Relaxed crystal structures

Ni5Ga2Al (Cmmm), relaxed in r2SCAN:
{"group": "Cmmm", "cell": {"a": 6.677, "b": 7.389, "c": 3.709}, "sites": [["Ni", "2a", 0, 0, 0], ["Ni", "4e", 0.25, 0.25, 0], ["Ni", "4h", 0.2748, 0, 0.5], ["Ga", "4j", 0, 0.222, 0.5], ["Al", "2b", 0.5, 0, 0]]}

Ni3GaSb (P-6m2), relaxed in r2SCAN:
{"group": "P-6m2", "cell": {"a": 3.975, "c": 5.063}, "sites": [["Ni", "2g", 0, 0, 0.2479], ["Ni", "1e", "2/3", "1/3", 0], ["Ga", "1c", "1/3", "2/3", 0], ["Sb", "1f", "2/3", "1/3", 0.5]]}

Ni3ZnGa2 (P6/mmm), relaxed in r2SCAN:
{"group": "P6/mmm", "cell": {"a": 4.955, "c": 3.91}, "sites": [["Ni", "3f", 0.5, 0, 0], ["Zn", "1a", 0, 0, 0], ["Ga", "2d", "1/3", "2/3", 0.5]]}

Ni12Zn4Ga8C (Cmmm), no spin, relaxed in r2SCAN:
{"group": "Cmmm", "cell": {"a": 7.901, "b": 10.043, "c": 8.55}, "sites": [["Ni", "4e", 0.25, 0.25, 0], ["Ni", "4h", 0.278, 0, 0.5], ["Ni", "16r", 0.2451, 0.1261, 0.248], ["Zn", "4f", 0.25, 0.25, 0.5], ["Zn", "4g", 0.2348, 0, 0], ["Ga", "4k", 0, 0, 0.3403], ["Ga", "4l", 0, 0.5, 0.2564], ["Ga", "8n", 0, 0.2457, 0.1679], ["C", "2c", 0.5, 0, 0.5]]}

Ni3InGa2 (P6/mmm), relaxed in r2SCAN:
{"group": "P6/mmm", "cell": {"a": 4.971, "c": 8.394}, "sites": [["Ni", "6i", 0.5, 0, 0.2334], ["Ga", "2e", 0, 0, 0.2349], ["Ga", "2c", "1/3", "2/3", 0], ["In", "2d", "1/3", "2/3", 0.5]]}

Ni3Ga2Ge (P-6m2), relaxed in r2SCAN:
{"group": "P-6m2", "cell": {"a": 4.924, "c": 3.952}, "sites": [["Ni", "3j", 0.4993, 0.5007, 0], ["Ga", "1a", 0, 0, 0], ["Ge", "1d", "1/3", "2/3", 0.5], ["Ga", "1f", "2/3", "1/3", 0.5]]}

Ni3ZnGa2 (P-6m2), relaxed in r2SCAN:
{"group": "P-6m2", "cell": {"a": 4.902, "c": 3.996}, "sites": [["Ni", "3j", 0.5, 0.5, 0], ["Ga", "1a", 0, 0, 0], ["Zn", "1d", "1/3", "2/3", 0.5], ["Ga", "1f", "2/3", "1/3", 0.5]]}

Mg2Ni3Ga (R-3m), relaxed in r2SCAN:
{"group": "R-3m", "cell": {"a": 4.971, "c": 11.386}, "sites": [["Mg", "6c", 0, 0, 0.3766], ["Ni", "9d", 0.5, 0, 0.5], ["Ga", "3a", 0, 0, 0]]}

Ni3Ga2Sn (P-6m2), relaxed in r2SCAN:
{"group": "P-6m2", "cell": {"a": 4.989, "c": 4.168}, "sites": [["Ni", "3j", 0.5036, 0.4964, 0], ["Ga", "1a", 0, 0, 0], ["Sn", "1d", "1/3", "2/3", 0.5], ["Ga", "1f", "2/3", "1/3", 0.5]]}

Ni3Ga2Ge (P63/mmc), relaxed in r2SCAN:
{"group": "P6_3/mmc", "cell": {"a": 4.931, "c": 7.882}, "sites": [["Ni", "6g", 0.5, 0, 0], ["Ga", "2a", 0, 0, 0], ["Ge", "2c", "1/3", "2/3", 0.25], ["Ga", "2d", "1/3", "2/3", 0.75]]}

Ni3Ga2Ge (P212121), relaxed in r2SCAN:
{"group": "P2_12_12_1", "cell": {"a": 4.63, "b": 4.61, "c": 13.84}, "sites": [["Ni", "4a", 0.1267, 0.1466, 0.0466], ["Ni", "4a", 0.1572, 0.1495, 0.3808], ["Ni", "4a", 0.14, 0.1283, 0.7151], ["Ga", "4a", 0.8492, 0.8571, 0.2809], ["Ge", "4a", 0.8521, 0.8349, 0.6148], ["Ga", "4a", 0.828, 0.8372, 0.947]]}
